Relaxed structures from a DFT study of SiClI adsorbed on Si/Ti-terminated C54-TiSi2(131) (axes a < b < c)

They can include metastable forms and reference structures, such as a clean host or a free molecule. Learned potentials proposed many of the starting structures, and made any amorphous part.

A slab (ClISi49Ti24), relaxed in rev-vdW-DF2 with the first 36 atoms held:
75
Lattice="11.2998 0 0 -0.3276 9.7828 0 0 0 22.5" pbc="T T F"
Ti 2.534 0.134 6.02
Si -0.004 1.211 6
Si 8.731 2.317 6.04
Ti 6.192 3.394 6.02
Si 3.653 4.472 6
Si 1.088 5.578 6.04
Ti 9.849 6.655 6.02
Si 7.311 7.733 6
Si 4.746 8.839 6.04
Si 6.667 0.95 6.576
Si 4.103 2.057 6.615
Ti 1.564 3.134 6.596
Si 10.325 4.211 6.576
Si 7.76 5.317 6.615
Ti 5.221 6.395 6.596
Si 2.682 7.472 6.576
Si 0.117 8.578 6.615
Ti 8.879 9.656 6.596
Si 4.083 0.167 8.302
Si 1.518 1.274 8.342
Ti 10.279 2.351 8.322
Si 7.74 3.428 8.302
Si 5.175 4.535 8.342
Ti 2.636 5.612 8.322
Si 0.098 6.689 8.302
Si 8.832 7.796 8.342
Ti 6.294 8.873 8.322
Si 8.189 1.013 8.918
Ti 5.651 2.09 8.898
Si 3.112 3.168 8.878
Si 0.547 4.274 8.918
Ti 9.308 5.351 8.898
Si 6.769 6.428 8.878
Si 4.204 7.535 8.918
Ti 1.666 8.612 8.898
Si 10.427 9.69 8.878
Si 0.528 2.369 10.599
Si 9.298 3.475 10.6
Si 4.146 5.657 10.592
Si 7.829 8.914 10.632
Si 5.59 0.275 10.708
Ti 3.046 1.334 10.684
Ti 6.703 4.6 10.717
Si 1.605 6.787 10.687
Ti 10.36 7.851 10.67
Ti 9.734 1.032 11.219
Si 7.231 2.156 11.2
Ti 2.075 4.301 11.193
Si 10.888 5.402 11.173
Ti 5.744 7.564 11.24
Si 3.236 8.678 11.173
Si 4.597 3.268 11.29
Si 8.288 6.513 11.289
Si 0.621 9.778 11.28
Ti 10.825 3.498 12.84
Si 8.446 4.438 12.808
Ti 7.123 0.335 12.915
Si 5.439 5.69 12.902
Ti 3.11 6.818 12.886
Si 0.666 7.794 12.903
Si 4.671 1.339 12.957
Si 1.989 2.458 12.967
Si 9.315 8.981 13.018
Ti 2.539 0.001 13.454
Si -0.033 1.031 13.506
Ti 6.24 3.354 13.546
Si 3.492 4.334 13.538
Si 1.087 5.346 13.497
Si 7.228 7.725 13.48
Si 4.688 8.689 13.493
Si 8.824 2.064 13.583
Ti 9.864 6.464 13.558
Si 7.36 5.652 14.546
Cl 9.2 6.099 15.909
I 6.32 3.804 16.337

A slab (ClISi49Ti24), relaxed in rev-vdW-DF2 with the first 36 atoms held:
75
Lattice="11.2998 0 0 -0.3276 9.7828 0 0 0 22.5" pbc="T T F"
Ti 2.534 0.134 6.02
Si -0.004 1.211 6
Si 8.731 2.317 6.04
Ti 6.192 3.394 6.02
Si 3.653 4.472 6
Si 1.088 5.578 6.04
Ti 9.849 6.655 6.02
Si 7.311 7.733 6
Si 4.746 8.839 6.04
Si 6.667 0.95 6.576
Si 4.103 2.057 6.615
Ti 1.564 3.134 6.596
Si 10.325 4.211 6.576
Si 7.76 5.317 6.615
Ti 5.221 6.395 6.596
Si 2.682 7.472 6.576
Si 0.117 8.578 6.615
Ti 8.879 9.656 6.596
Si 4.083 0.167 8.302
Si 1.518 1.274 8.342
Ti 10.279 2.351 8.322
Si 7.74 3.428 8.302
Si 5.175 4.535 8.342
Ti 2.636 5.612 8.322
Si 0.098 6.689 8.302
Si 8.832 7.796 8.342
Ti 6.294 8.873 8.322
Si 8.189 1.013 8.918
Ti 5.651 2.09 8.898
Si 3.112 3.168 8.878
Si 0.547 4.274 8.918
Ti 9.308 5.351 8.898
Si 6.769 6.428 8.878
Si 4.204 7.535 8.918
Ti 1.666 8.612 8.898
Si 10.427 9.69 8.878
Si 0.528 2.369 10.599
Si 9.299 3.474 10.599
Si 4.147 5.657 10.593
Si 7.829 8.914 10.633
Si 5.59 0.276 10.708
Ti 3.045 1.334 10.684
Ti 6.703 4.599 10.715
Si 1.606 6.787 10.686
Ti 10.36 7.851 10.67
Ti 9.734 1.032 11.221
Si 7.231 2.157 11.198
Ti 2.076 4.3 11.192
Si 10.89 5.402 11.172
Ti 5.744 7.565 11.239
Si 3.236 8.678 11.173
Si 4.598 3.268 11.288
Si 8.286 6.514 11.292
Si 0.621 9.778 11.28
Ti 10.825 3.499 12.84
Si 8.448 4.438 12.807
Ti 7.123 0.338 12.914
Si 5.447 5.693 12.903
Ti 3.112 6.818 12.886
Si 0.669 7.793 12.902
Si 4.672 1.341 12.962
Si 1.988 2.46 12.967
Si 9.316 8.979 13.017
Ti 2.539 0.002 13.453
Si -0.033 1.031 13.506
Ti 6.241 3.354 13.536
Si 3.498 4.334 13.534
Si 1.092 5.343 13.496
Si 7.22 7.731 13.486
Si 4.687 8.691 13.492
Si 8.822 2.068 13.585
Ti 9.867 6.465 13.561
Si 7.366 5.656 14.541
Cl 9.245 6.13 15.908
I 6.346 3.887 16.342

A slab (ClISi49Ti24), relaxed in rev-vdW-DF2 with the first 36 atoms held:
75
Lattice="11.2998 0 0 -0.3276 9.7828 0 0 0 22.5" pbc="T T F"
Ti 2.534 0.134 6.02
Si -0.004 1.211 6
Si 8.731 2.317 6.04
Ti 6.192 3.394 6.02
Si 3.653 4.472 6
Si 1.088 5.578 6.04
Ti 9.849 6.655 6.02
Si 7.311 7.733 6
Si 4.746 8.839 6.04
Si 6.667 0.95 6.576
Si 4.103 2.057 6.615
Ti 1.564 3.134 6.596
Si 10.325 4.211 6.576
Si 7.76 5.317 6.615
Ti 5.221 6.395 6.596
Si 2.682 7.472 6.576
Si 0.117 8.578 6.615
Ti 8.879 9.656 6.596
Si 4.083 0.167 8.302
Si 1.518 1.274 8.342
Ti 10.279 2.351 8.322
Si 7.74 3.428 8.302
Si 5.175 4.535 8.342
Ti 2.636 5.612 8.322
Si 0.098 6.689 8.302
Si 8.832 7.796 8.342
Ti 6.294 8.873 8.322
Si 8.189 1.013 8.918
Ti 5.651 2.09 8.898
Si 3.112 3.168 8.878
Si 0.547 4.274 8.918
Ti 9.308 5.351 8.898
Si 6.769 6.428 8.878
Si 4.204 7.535 8.918
Ti 1.666 8.612 8.898
Si 10.427 9.69 8.878
Si 0.513 2.393 10.639
Si 4.187 5.628 10.601
Si 1.661 6.731 10.592
Si 7.806 8.919 10.583
Si 5.588 0.266 10.691
Ti 3.046 1.329 10.674
Si 9.249 3.54 10.706
Ti 6.703 4.595 10.684
Ti 10.36 7.855 10.697
Ti 9.726 1.048 11.225
Si 7.221 2.155 11.169
Ti 2.091 4.293 11.228
Si 10.886 5.423 11.199
Ti 5.743 7.559 11.19
Si 3.249 8.66 11.178
Si 4.606 3.252 11.282
Si 8.258 6.53 11.282
Si 0.634 9.776 11.32
Ti 3.19 6.755 12.849
Si 0.823 7.668 12.797
Ti 7.103 0.293 12.881
Si 4.661 1.272 12.907
Ti 10.778 3.609 12.914
Si 9.13 8.965 12.9
Si 2.001 2.455 13.022
Si 8.333 4.607 12.962
Si 5.645 5.722 12.963
Si 11.177 1.24 13.505
Si 8.672 2.17 13.483
Ti 6.2 3.264 13.453
Si 3.628 4.285 13.513
Ti 9.896 6.617 13.523
Si 7.179 7.591 13.53
Si 4.761 8.597 13.49
Si 1.184 5.321 13.604
Ti 2.212 9.725 13.589
Si -0.267 8.907 14.466
Cl 10.318 7.524 15.996
I 2.158 9.768 16.283
